Relaxed surfaces of Zn3Ge5Sn2P6 (I-43m)

Miller indices refer to the conventional cell with roughly a = 11.2 Å. A slab's termination, or an adsorbate's site, needn't be the most stable one. Unless it was free, the lattice is the bulk crystal's, which may come from another functional.

A (210) slab (50 Ge, 60 P, 20 Sn and 30 Zn atoms), relaxed in r2SCAN:
160
Lattice="11.2127 0 0 0 25.0724 0 0 0 26.8616" pbc="T T F"
Sn 7.824 1.389 7.006
P 9.634 17.938 7.494
P 9.987 5.878 7.618
Ge 5.007 18.732 7.645
P 6.689 24.197 7.646
Ge 10.675 8.041 7.698
P 1.873 24.929 7.744
P 6.826 11.825 7.876
Ge 2.316 12.928 7.903
Ge 5.433 2.553 7.984
Zn 11.083 19.527 8.026
Sn 7.684 14.167 8.087
P 5.345 4.77 8.51
Ge 5.552 16.111 8.608
Ge 3.545 1.162 8.705
Zn 10.866 3.976 8.715
Zn 7.819 22.428 8.663
Zn 2.522 22.965 8.72
Ge 8.183 10.27 8.84
P 9.71 1.917 8.879
Ge 1.671 8.258 8.866
P 6.887 8.419 8.903
Ge 2.694 10.596 8.869
Zn 10.866 16.533 8.868
P 6.549 20.323 8.877
P 1.449 20.801 9.02
P 4.065 14.224 9.232
P 9.9 14.443 9.278
Zn 0.117 0.092 9.389
Sn 8.221 18.575 9.516
Ge 5.499 24.815 9.515
Sn 3.223 6.027 9.611
Sn 8.52 6.615 9.551
Ge 0.287 12.694 9.665
Sn 3.011 18.788 9.675
Zn 5.583 12.544 9.925
P 9.87 23.046 9.889
P 1.431 4.306 10.221
Ge 6.985 4.556 10.198
Ge 10.064 10.76 10.337
P 4.305 22.955 10.252
P 4.358 10.614 10.431
P 1.43 16.859 10.372
P 6.887 16.651 10.495
Ge 2.707 2.399 10.709
Ge 8.366 2.485 10.683
Ge 11.173 21.299 10.806
Zn 5.715 8.736 10.989
Ge 0.188 8.754 10.954
Zn 5.637 21.094 10.953
Zn 2.818 15.019 11.083
Zn 8.471 15.03 11.183
Ge 6.949 0.567 11.351
P 1.257 0.728 11.44
Ge 9.772 19.376 11.503
P 9.978 7.007 11.581
P 4.356 6.915 11.685
P 1.284 13.306 11.69
P 6.979 13.259 11.711
P 4.263 19.37 11.773
Sn 8.572 23.654 12.006
Zn 0.026 5.035 12.056
Sn 2.875 23.958 12.064
Ge 5.684 5.087 12.212
Ge 0.047 17.54 12.18
Sn 2.719 11.321 12.253
Zn 5.637 17.512 12.337
Sn 8.441 11.344 12.413
P 9.838 3.104 12.452
Ge 4.25 3.084 12.566
P 7.017 21.802 12.749
Ge 1.373 21.927 12.738
P 4.313 15.603 12.822
P 1.353 9.319 12.903
P 7.049 9.301 12.873
P 9.954 15.702 12.87
Ge 5.645 1.214 13.315
Zn 11.147 1.27 13.283
Zn 2.828 7.522 13.431
Zn 8.553 7.522 13.431
Ge 2.802 20.058 13.431
Ge 8.411 20.058 13.431
Ge 5.645 13.829 13.547
Zn 11.147 13.774 13.579
P 1.353 5.725 13.958
P 7.049 5.743 13.989
P 9.954 24.414 13.991
P 4.313 24.513 14.039
Ge 1.373 18.189 14.123
P 7.017 18.314 14.113
Ge 4.25 11.959 14.296
Sn 8.441 3.7 14.448
P 9.838 11.939 14.41
Zn 5.637 22.604 14.525
Sn 2.719 3.723 14.609
Ge 5.684 9.957 14.65
Ge 0.047 22.576 14.682
Zn 0.026 10.009 14.806
Sn 2.875 16.158 14.797
Sn 8.572 16.462 14.856
P 4.263 20.746 15.088
P 1.284 1.737 15.172
P 6.979 1.785 15.151
P 4.356 8.129 15.177
P 9.978 8.036 15.281
P 1.257 14.315 15.422
Ge 9.772 20.739 15.358
Ge 6.949 14.477 15.511
Zn 8.471 0.014 15.678
Zn 2.818 0.025 15.779
Ge 0.188 6.29 15.908
Zn 5.715 6.307 15.872
Zn 5.637 19.022 15.909
Ge 11.173 18.817 16.055
Ge 2.707 12.645 16.152
Ge 8.366 12.558 16.178
P 4.358 4.43 16.431
P 6.887 23.465 16.367
Ge 10.064 4.283 16.525
P 1.43 23.257 16.489
P 1.431 10.737 16.641
P 4.305 17.161 16.61
Ge 6.985 10.488 16.664
Zn 5.583 2.499 16.936
P 9.87 17.07 16.972
Ge 0.287 2.349 17.196
Sn 3.011 21.327 17.186
Sn 8.52 8.429 17.311
Sn 3.223 9.016 17.25
Ge 5.499 15.301 17.346
Sn 8.221 21.541 17.345
Zn 0.117 14.951 17.473
P 9.9 0.6 17.583
P 4.065 0.819 17.629
P 1.449 19.315 17.842
Ge 2.694 4.447 17.993
Ge 8.183 4.774 18.022
P 6.887 6.624 17.959
Ge 1.671 6.786 17.995
P 9.71 13.127 17.983
P 6.549 19.793 17.985
Zn 10.866 23.583 17.994
Zn 10.866 11.068 18.146
Zn 2.522 17.151 18.141
Ge 3.545 13.881 18.157
Zn 7.819 17.688 18.199
Ge 5.552 24.005 18.254
P 5.345 10.273 18.352
Sn 7.684 0.876 18.775
Zn 11.083 20.589 18.835
Ge 5.433 12.49 18.877
Ge 2.316 2.116 18.958
P 6.826 3.219 18.985
P 1.873 15.187 19.117
Ge 10.675 7.003 19.164
P 9.987 9.166 19.243
P 6.689 15.918 19.215
Ge 5.007 21.384 19.217
P 9.634 22.177 19.367
Sn 7.824 13.654 19.856

A (411) slab (40 Ge, 48 P, 16 Sn and 24 Zn atoms), relaxed in r2SCAN with the first 46 atoms held:
128
Lattice="15.8572 0 0 -7.9286 16.8191 0 0 0 24.8515" pbc="T T F"
P 0 1.543 10.531
Zn -1.982 5.606 10.55
Zn 1.982 5.606 10.55
Ge 7.929 1.391 10.553
Ge 5.911 5.64 10.562
Ge 9.947 5.64 10.562
Ge -1.991 11.682 11.205
Ge 1.991 11.682 11.205
Zn -3.964 15.885 11.211
Zn 3.964 15.885 11.211
P 6.074 11.658 11.272
P 9.783 11.658 11.272
Sn 0 15.697 11.264
Sn 7.929 15.997 11.37
P 0 5.041 11.767
P 3.982 5.273 11.823
P 11.875 5.273 11.823
Ge 7.929 5.145 11.88
Ge -2.018 9.31 11.859
Ge 2.018 9.31 11.859
Zn 5.946 9.344 11.871
Zn 9.911 9.344 11.871
Sn 4.124 2.841 12.426
Sn 11.734 2.841 12.426
Ge 0 2.82 12.484
Ge 7.929 2.786 12.58
P -5.837 15.404 12.623
P -2.092 15.371 12.611
P 2.092 15.371 12.611
P 5.837 15.404 12.623
P -3.947 8.803 13.071
P 3.947 8.803 13.071
Ge 0 8.867 13.196
P 7.929 9.019 13.173
Zn -5.946 13.082 13.193
Ge -2.018 13.115 13.205
Ge 2.018 13.115 13.205
Zn 5.946 13.082 13.193
Ge 1.991 2.338 13.848
Ge 13.866 2.338 13.848
P 6.074 2.314 13.915
P 9.783 2.314 13.915
Sn 0 6.353 13.907
Zn 3.964 6.541 13.853
Zn 11.893 6.541 13.853
Sn 7.929 6.653 14.013
Ge 7.995 5.37 7.074
P 5.18 0.488 7.281
P 10.71 0.501 7.293
P 2.947 0.565 7.335
P 12.945 0.551 7.341
Ge 8.625 10.647 7.521
Sn 12.029 5.791 7.713
P -4.793 10.554 7.682
P 3.138 10.574 7.793
P 0.91 10.721 7.809
Ge 0.129 5.351 8.2
Sn 7.997 7.977 8.327
Zn 2.082 15.355 8.337
Ge -5.735 15.502 8.328
Ge 5.787 15.492 8.346
Zn -2.069 15.333 8.352
P -1.917 4.281 8.488
P 2.074 4.346 8.479
Ge 9.852 4.28 8.487
Ge 6.496 4.222 8.645
Sn 0.089 8.262 8.631
Zn 11.762 8.656 8.837
Zn 3.931 8.683 9.004
P 0.022 14.406 9.034
Ge 10.021 1.849 9.149
Ge 7.958 14.449 9.142
Ge 5.848 1.815 9.155
Zn 2.011 2.059 9.229
Zn 13.825 1.93 9.261
P -3.981 14.419 9.288
P 3.996 14.437 9.27
Sn -4.184 11.925 9.68
Sn 4.088 11.97 9.744
Ge 0.088 12.06 9.743
Ge 7.98 11.834 9.795
P 5.945 7.918 9.902
P -2.092 7.973 9.932
P 9.907 7.852 10.007
P 2.06 7.847 10.095
P 3.966 1.388 10.457
P 11.87 1.366 10.479
Zn 9.909 0.004 14.449
Ge 13.927 0.016 14.442
P -3.934 12.584 14.405
Zn 5.883 0.025 14.481
P 7.888 12.648 14.472
P 3.959 12.805 14.496
Ge -5.937 16.811 14.486
Ge -0.001 12.815 14.648
P 2.077 5.796 15.229
Sn -3.898 10.167 15.224
Sn 3.92 10.301 15.183
Ge 0.006 10.35 15.209
Ge 7.958 10.356 15.158
P -2.109 5.639 15.279
P 5.873 5.968 15.374
P 10.006 6.052 15.358
P 11.976 0.016 15.73
P -3.995 16.5 15.806
P 7.78 0.082 15.875
Zn -4.381 14.261 15.871
Ge 1.989 3.501 16.009
Zn 3.421 14.574 16.009
Ge 7.905 16.718 16.002
Zn 5.993 3.156 16.105
Ge 13.928 3.231 16.078
Zn 9.989 2.547 16.293
Zn -1.904 7.626 16.306
Zn 1.927 7.759 16.305
Sn 8.765 14.17 16.316
Ge 6.638 7.809 16.49
Ge 9.219 7.852 16.486
P -1.796 9.848 16.649
P 1.837 9.967 16.646
Sn 0.795 14.653 16.581
Ge 6.038 10.147 16.821
Ge 9.846 10.169 16.875
P 7.861 1.902 17.027
P 12.109 1.868 17.056
P 3.943 3.322 17.242
Ge 0.123 2.268 17.388
Sn 2.977 1.058 17.906

A (110) slab (40 Ge, 48 P, 16 Sn and 24 Zn atoms), relaxed in r2SCAN with the first 48 atoms held:
128
Lattice="9.7105 0 0 -3.2368 18.3103 0 0 0 30.1372" pbc="T T F"
P 5.702 5.669 13.118
P -0.771 14.824 13.118
Zn 4.855 3.433 13.246
Zn 8.092 5.722 13.246
Zn -1.618 12.588 13.246
Zn 1.618 14.877 13.246
Ge 8.898 1.149 13.254
Ge 1.648 1.165 13.282
Ge 1.589 7.99 13.282
Ge 2.424 10.305 13.254
Ge 4.885 10.32 13.282
Ge 4.826 17.145 13.282
P 2.465 3.35 13.356
P -0.743 7.947 13.356
P 5.702 12.505 13.356
P 2.494 17.102 13.356
Sn 4.79 6.958 15.069
Sn -1.683 16.114 15.069
Zn 4.855 0 15.228
P 2.465 0.137 15.211
P 5.523 2.299 15.245
Zn 1.618 4.578 15.228
P -0.771 4.715 15.245
P 2.286 6.876 15.211
Zn -1.618 9.155 15.228
P 5.702 9.292 15.211
P -0.951 11.454 15.245
Zn 4.855 13.733 15.228
P 2.465 13.87 15.245
P 5.523 16.032 15.211
Sn 8.027 2.381 15.387
Sn 1.553 11.536 15.387
P 2.494 3.37 17.1
P -0.771 7.927 17.1
P 5.731 12.525 17.1
P 2.465 17.082 17.1
Zn 1.618 1.144 17.21
Ge 4.826 3.412 17.174
Ge 5.661 5.727 17.201
Ge 8.121 5.743 17.174
Zn 1.618 8.011 17.21
Zn 4.855 10.3 17.21
Ge -1.648 12.568 17.174
Ge -0.813 14.882 17.201
Ge 1.648 14.898 17.174
Zn 4.855 17.166 17.21
P 8.939 1.091 17.337
P 2.465 10.246 17.337
P 5.369 2.439 7.025
P 8.809 4.93 7.017
P 5.795 9.472 7.142
P 2.361 0.148 7.225
P 2.308 7.016 7.215
P 5.326 15.98 7.193
Sn 7.742 2.78 7.467
Zn 4.721 0.327 7.746
Zn 1.313 4.88 7.738
Zn -1.613 9.484 7.697
P 0.183 11.401 7.742
Zn 4.512 13.769 7.712
Sn 4.723 7.278 7.761
P 2.171 12.833 7.785
Sn -1.959 16.291 7.796
Ge 2.11 10.766 9.04
P 2.462 3.356 9.126
Ge 4.758 10.317 9.134
P 5.821 12.409 9.125
P 2.439 16.961 9.113
Ge 1.594 1.163 9.205
Ge 8.846 1.152 9.208
Zn 4.876 3.401 9.176
Zn 8.137 5.688 9.189
P -0.658 7.958 9.17
Ge 1.679 8.201 9.169
Zn -1.371 12.47 9.249
Ge 4.779 17.121 9.199
Zn 1.627 14.641 9.273
P 5.733 5.677 9.397
P -0.777 14.779 9.388
Ge 2.421 0.02 11.24
P 5.712 2.401 11.233
Sn 1.568 4.418 11.25
P 8.762 4.564 11.245
Ge 2.408 6.931 11.209
Ge 5.641 9.195 11.208
Sn 4.842 13.509 11.232
Ge 5.638 16.009 11.243
Sn 1.807 18.267 11.233
Ge 8.052 2.324 11.254
Ge 4.872 6.853 11.276
Sn -1.435 9.145 11.269
Ge 1.579 11.507 11.309
Ge -1.605 15.991 11.264
P -0.748 11.558 11.356
P 2.325 13.708 11.352
Ge 8.138 2.273 19.142
Ge -0.741 4.555 19.14
Ge 5.701 2.307 19.164
P 2.437 6.963 19.185
Ge 4.735 7.028 19.166
P 5.579 9.167 19.17
Ge -0.788 11.363 19.194
Ge 2.418 13.684 19.201
Sn 5.045 13.742 19.226
Ge -1.633 16.053 19.241
P 5.741 16.16 19.183
Sn 1.548 18.146 19.209
P -0.963 18.292 19.195
Sn 1.898 4.494 19.297
Sn 8.087 8.854 19.316
Ge 1.666 11.34 19.273
Ge 5.86 5.457 20.587
Zn 4.58 10.583 20.74
Zn 1.46 1.49 20.82
Zn 1.401 8.318 20.811
Ge -1.798 12.892 20.786
Ge 1.36 15.164 20.81
Zn 4.611 17.487 20.754
P 8.797 1.333 21.17
Ge 8.185 5.533 21.242
Ge 5.002 3.309 21.287
P 2.314 10.427 21.269
P 5.732 12.58 21.374
P 2.374 17.126 21.397
P 2.614 3.412 21.477
P -0.816 7.806 21.469
Ge -1.022 15.144 21.552
Sn 7.536 3.132 22.79

A (210) slab (50 Ge, 60 P, 20 Sn and 30 Zn atoms), relaxed in r2SCAN:
160
Lattice="11.2127 0 0 0 25.0724 0 0 0 26.8162" pbc="T T F"
Sn 7.878 11.583 7.032
Ge 4.197 2.864 7.366
P 9.66 2.904 7.425
P 6.797 9.302 7.671
Ge 4.94 5.191 7.766
P 1.939 9.935 7.77
P 6.768 21.799 7.833
Ge 2.224 22.833 7.831
P 10.787 16.518 7.859
Zn 11.096 4.503 7.977
Ge 5.479 12.658 8.022
Sn 7.662 24.127 8.018
Ge 5.437 0.86 8.479
P 5.374 14.867 8.534
Zn 8.047 7.687 8.746
Zn 2.606 7.921 8.673
Ge 3.602 11.238 8.749
Zn 10.969 14.275 8.732
Ge 2.433 20.365 8.674
Zn 10.859 1.475 8.804
P 6.989 18.356 8.833
Ge 8.107 20.3 8.845
P 6.891 5.616 8.933
P 9.798 12.159 8.869
P 1.423 5.801 9.008
Ge 1.309 17.84 8.974
P 3.972 24.122 9.179
P 9.883 24.447 9.178
Sn 8.214 3.534 9.417
Zn 0.198 10.262 9.404
Ge 5.547 9.833 9.535
Sn 8.799 16.694 9.478
Ge 0.256 22.675 9.601
Sn 2.897 3.744 9.656
Sn 3.233 15.975 9.667
Zn 5.438 22.405 9.838
P 10 8.168 9.998
Ge 7.102 14.692 10.16
P 4.17 20.43 10.211
P 6.785 1.618 10.33
P 4.338 7.969 10.257
P 1.48 14.293 10.327
Ge 10.051 20.736 10.268
P 1.386 1.782 10.358
Ge 8.401 12.591 10.678
Ge 11.177 6.282 10.812
Ge 2.766 12.419 10.792
Zn 5.703 18.72 10.87
Zn 5.662 6.138 10.97
Ge 0.129 18.724 11.024
Zn 2.797 25.003 11.035
Zn 8.382 25.061 11.045
Ge 6.984 10.662 11.372
Ge 9.749 4.334 11.451
P 1.286 10.783 11.497
P 6.905 23.232 11.568
P 1.276 23.278 11.617
P 4.275 4.352 11.693
P 4.379 16.942 11.677
P 9.936 17.009 11.682
Ge 0.016 2.486 12.147
Sn 8.575 8.67 12.059
Sn 2.89 8.925 12.079
Zn 0.031 15.058 12.103
Sn 2.747 21.295 12.146
Zn 5.616 2.458 12.24
Ge 5.737 15.135 12.192
Sn 8.417 21.364 12.328
P 9.832 13.152 12.5
Ge 4.298 13.144 12.623
P 9.909 0.617 12.745
Ge 1.385 6.892 12.745
P 4.317 0.537 12.752
P 7.027 6.79 12.794
P 6.998 19.337 12.77
P 1.376 19.338 12.88
Zn 11.133 11.316 13.323
Ge 2.831 5.014 13.408
Ge 8.42 5.014 13.408
Ge 5.668 11.269 13.357
Zn 2.852 17.551 13.408
Zn 8.419 17.551 13.408
Ge 5.668 23.833 13.46
Zn 11.133 23.785 13.494
P 1.376 15.764 13.936
P 7.027 3.239 14.022
P 6.998 15.764 14.046
Ge 1.385 3.137 14.071
P 9.909 9.412 14.071
P 4.317 9.492 14.064
Ge 4.298 21.958 14.193
P 9.832 21.95 14.316
Sn 8.417 13.737 14.488
Zn 5.616 7.571 14.576
Ge 5.737 19.967 14.624
Sn 2.89 1.104 14.737
Ge 0.016 7.543 14.669
Sn 2.747 13.806 14.67
Zn 0.031 20.043 14.713
Sn 8.575 1.359 14.757
P 4.275 5.677 15.124
P 9.936 18.092 15.134
P 4.379 18.16 15.139
P 1.276 11.824 15.199
P 6.905 11.87 15.248
P 1.286 24.319 15.319
Ge 9.749 5.695 15.365
Ge 6.984 24.439 15.444
Zn 5.662 3.891 15.846
Zn 8.382 10.041 15.771
Zn 2.797 10.099 15.781
Ge 0.129 16.377 15.792
Zn 5.703 16.381 15.946
Ge 11.177 3.747 16.004
Ge 2.766 22.682 16.024
Ge 8.401 22.51 16.139
P 1.386 8.247 16.458
P 6.785 8.411 16.487
Ge 10.051 14.366 16.548
P 1.48 20.809 16.49
P 4.338 2.06 16.559
P 4.17 14.672 16.605
Ge 7.102 20.41 16.656
P 10 1.861 16.818
Zn 5.438 12.696 16.978
Sn 3.233 19.126 17.149
Sn 2.897 6.285 17.16
Ge 0.256 12.427 17.216
Ge 5.547 0.196 17.281
Sn 8.799 18.408 17.338
Sn 8.214 6.495 17.4
Zn 0.198 24.839 17.412
P 9.883 10.654 17.638
P 3.972 10.979 17.637
P 1.423 4.227 17.808
Ge 1.309 17.261 17.842
P 6.891 4.413 17.884
P 9.798 22.943 17.947
Zn 10.859 8.554 18.012
Ge 8.107 14.801 17.971
P 6.989 16.746 17.983
Zn 2.606 2.108 18.143
Zn 8.047 2.342 18.07
Ge 2.433 14.736 18.142
Zn 10.969 20.826 18.084
Ge 3.602 23.864 18.067
Ge 5.437 9.169 18.337
P 5.374 20.235 18.282
Zn 11.096 5.526 18.839
Sn 7.662 10.974 18.799
Ge 5.479 22.444 18.795
P 1.939 0.094 19.046
Ge 2.224 12.269 18.985
P 6.768 13.302 18.983
P 10.787 18.584 18.958
P 6.797 0.727 19.145
Ge 4.94 4.838 19.051
P 9.66 7.125 19.392
Ge 4.197 7.165 19.45
Sn 7.878 23.519 19.784
